Relaxed point defects in Zr4CN3 (R-3m)

Each is one defect in a periodic cell, named by the atoms that it adds and removes. Nearby atoms may have rearranged, and its site needn't be the most stable one. Unless it was free, the lattice is the bulk crystal's, which may come from another functional.

Mo in place of one Zr atom (C9MoN27Zr35), relaxed in r2SCAN:
72
Lattice="9.8 0 0 -4.9 -8.4871 0 13.0667 7.5441 -10.6716" pbc="T T T"
C 11.436 -0.946 -10.657
C 9.799 1.889 -10.657
C 13.07 1.888 -10.659
C 16.331 1.88 -10.668
C 14.694 4.716 -10.668
C 17.973 4.719 -10.667
C 21.233 4.738 -10.664
C 19.62 7.533 -10.664
C 22.851 7.535 -10.669
Mo 21.238 6.604 -9.552
Zr 8.149 0.926 -9.328
Zr 11.433 0.943 -9.347
Zr 14.718 0.928 -9.328
Zr 13.063 3.795 -9.328
Zr 16.336 3.773 -9.347
Zr 19.606 3.798 -9.328
Zr 14.677 6.594 -9.328
Zr 17.992 6.593 -9.328
N 4.904 -2.827 -7.963
N 8.159 -2.826 -7.963
N 11.433 -2.823 -7.967
N 6.533 -0.008 -7.963
N 9.792 -0.005 -7.955
N 13.073 -0.005 -7.959
N 8.171 2.826 -7.967
N 11.432 2.837 -7.959
N 14.694 2.825 -7.963
Zr 6.533 -3.747 -6.66
Zr 4.922 -0.956 -6.66
Zr 8.14 -0.958 -6.672
Zr 3.242 -3.786 -6.633
Zr 9.824 -3.785 -6.636
Zr 11.433 -0.94 -6.643
Zr 6.535 1.913 -6.636
Zr 9.803 1.884 -6.643
Zr 13.062 1.883 -6.628
N 1.629 -4.717 -5.321
N 4.908 -4.712 -5.338
N 8.161 -4.709 -5.34
N 3.273 -1.88 -5.338
N 6.537 -1.884 -5.343
N 9.789 -1.884 -5.341
N 4.903 0.935 -5.34
N 8.163 0.933 -5.341
N 11.435 0.944 -5.333
Zr 4.911 -2.823 -4.038
Zr 8.155 -2.829 -4.042
Zr 11.437 -2.839 -4.035
Zr 6.528 -0.01 -4.042
Zr 9.813 0.008 -4.031
Zr 13.059 0.007 -4.026
Zr 8.16 2.838 -4.035
Zr 11.436 2.819 -4.026
Zr 14.703 2.831 -4.041
N 3.266 -3.773 -2.712
N 6.53 -3.772 -2.716
N 9.806 -3.77 -2.715
N 4.899 -0.946 -2.716
N 8.166 -0.943 -2.714
N 11.437 -0.949 -2.715
N 6.539 1.89 -2.715
N 9.796 1.893 -2.715
N 13.068 1.887 -2.687
Zr -3.299 -7.563 -1.292
Zr 0.027 -7.559 -1.3
Zr 3.269 -7.558 -1.312
Zr -1.633 -4.684 -1.3
Zr 1.631 -4.717 -1.309
Zr 4.902 -4.718 -1.324
Zr -0.011 -1.877 -1.312
Zr 3.265 -1.883 -1.324
Zr 6.542 -1.881 -1.312

Mo in place of one C atom (C8MoN27Zr36), relaxed in r2SCAN:
72
Lattice="9.8 0 0 -4.9 -8.4871 0 13.0667 7.5441 -10.6716" pbc="T T T"
C 14.689 -0.941 -10.67
C 11.43 4.705 -10.67
Mo 8.86 -0.543 -10.593
C 16.282 1.909 -10.646
C 14.695 4.659 -10.646
Zr 11.355 0.897 -9.382
Zr 14.65 0.935 -9.343
Zr 13.035 3.732 -9.343
Zr 16.314 3.761 -9.347
Zr 19.597 3.766 -9.347
Zr 17.96 6.601 -9.347
Zr 21.234 6.601 -9.343
Zr 17.794 1.094 -9.095
Zr 14.745 6.376 -9.095
N 4.913 -2.822 -7.978
N 13.044 -0.007 -7.966
N 11.416 2.813 -7.966
N 8.137 -2.866 -7.901
N 11.499 -2.874 -7.899
N 6.486 -0.007 -7.901
N 14.681 2.818 -7.942
N 8.161 2.908 -7.899
N 9.798 -0.001 -7.849
Zr 13.055 1.879 -6.66
Zr 3.281 -3.764 -6.639
Zr 6.536 -3.771 -6.643
Zr 9.794 -3.808 -6.587
Zr 4.902 -0.941 -6.643
Zr 8.168 -0.942 -6.609
Zr 11.448 -0.935 -6.636
Zr 6.499 1.898 -6.587
Zr 9.815 1.894 -6.636
N 11.44 0.947 -5.351
N 1.66 -4.7 -5.325
N 4.883 -4.705 -5.33
N 3.267 -1.906 -5.33
N 6.53 -1.888 -5.325
N 9.802 -1.906 -5.336
N 4.912 0.944 -5.349
N 8.151 0.954 -5.336
N 13.073 3.782 -5.349
Zr 9.769 -0.018 -4.073
Zr 13.129 -0.026 -4.108
Zr 11.442 2.895 -4.108
Zr 4.902 -2.828 -4.008
Zr 8.165 -2.824 -4.02
Zr 11.434 -2.824 -4.019
Zr 6.537 -0.004 -4.02
Zr 8.171 2.827 -4.019
Zr 14.708 2.834 -4.04
N 11.468 -0.99 -2.824
N 9.777 1.939 -2.824
N 13.177 1.95 -2.806
N 3.258 -3.777 -2.713
N 6.527 -3.773 -2.719
N 9.798 -3.754 -2.7
N 4.896 -0.949 -2.719
N 8.166 -0.944 -2.72
N 6.548 1.876 -2.7
Zr 11.536 1.002 -1.837
Zr 3.249 -7.538 -1.335
Zr 1.632 -4.716 -1.312
Zr 4.896 -4.748 -1.301
Zr 8.156 -4.71 -1.331
Zr -0.004 -1.904 -1.335
Zr 3.236 -1.874 -1.301
Zr 6.535 -1.885 -1.319
Zr 4.899 0.931 -1.331
C -0.039 -5.68 0
C 6.472 -5.733 -0.018
C 4.884 -2.838 -0.008
C 3.171 -0.016 -0.018

Mo in place of one N atom (C9MoN26Zr36), relaxed in r2SCAN:
72
Lattice="9.8 0 0 -4.9 -8.4871 0 13.0667 7.5441 -10.6716" pbc="T T T"
C 13.072 1.889 -10.655
C 16.336 1.888 -10.663
C 14.704 4.716 -10.663
Zr 11.433 0.943 -9.357
Zr 17.969 0.965 -9.395
Zr 19.592 3.782 -9.351
Zr 14.72 6.592 -9.395
Zr 17.971 6.589 -9.351
Zr 21.227 6.597 -9.365
Zr 14.707 0.946 -9.344
Zr 13.073 3.776 -9.344
Zr 16.338 3.775 -9.334
N 4.895 -2.832 -7.982
N 11.438 -2.829 -7.964
N 9.876 0.044 -8.024
N 13.074 -0.005 -7.953
N 16.325 0.051 -8.031
N 8.169 2.832 -7.964
N 11.432 2.838 -7.953
N 14.7 2.829 -7.957
N 13.107 5.626 -8.031
Zr 8.259 -0.89 -6.948
Zr 6.537 -3.767 -6.659
Zr 4.907 -0.943 -6.659
Zr 11.444 -0.949 -6.659
Zr 9.8 1.898 -6.659
Zr 13.07 1.888 -6.654
Zr 3.291 -3.758 -6.636
Zr 9.805 -3.762 -6.644
Zr 6.544 1.885 -6.644
N 9.842 -1.915 -5.363
N 8.163 0.994 -5.363
N 14.629 0.999 -5.353
N 13.08 3.683 -5.353
N 13.056 -1.879 -5.329
N 11.395 0.921 -5.345
N 9.801 3.759 -5.329
N 16.334 3.772 -5.343
Mo 6.978 -1.629 -5.129
Zr 9.682 -0.068 -4.064
Zr 4.893 -2.833 -4.008
Zr 11.438 -2.827 -4.026
Zr 13.021 -0.008 -4.025
Zr 8.171 2.832 -4.026
Zr 11.404 2.794 -4.025
Zr 14.704 2.831 -4.009
Zr 8.261 -3.119 -3.868
Zr 6.33 0.227 -3.868
N 3.278 -3.766 -2.717
N 8.144 -0.956 -2.695
N 11.393 -0.951 -2.733
N 9.773 1.855 -2.733
N 13.053 1.878 -2.699
N 1.638 -6.512 -2.635
N 6.521 -3.851 -2.647
N 0.079 -3.813 -2.635
N 4.826 -0.915 -2.647
Zr -0.031 -7.538 -1.277
Zr 3.267 -7.543 -1.324
Zr -1.644 -4.745 -1.277
Zr 1.638 -4.712 -1.306
Zr 4.909 -4.716 -1.317
Zr 0.001 -1.886 -1.324
Zr 3.27 -1.878 -1.317
Zr 6.54 -1.882 -1.343
Zr 11.416 0.933 -1.348
C 6.532 -5.659 -0.008
C 4.899 -2.83 -0.001
C 8.163 -2.838 -0.004
C 3.265 -0.001 -0.008
C 6.523 0.001 -0.004
C 9.803 0.002 -0.014
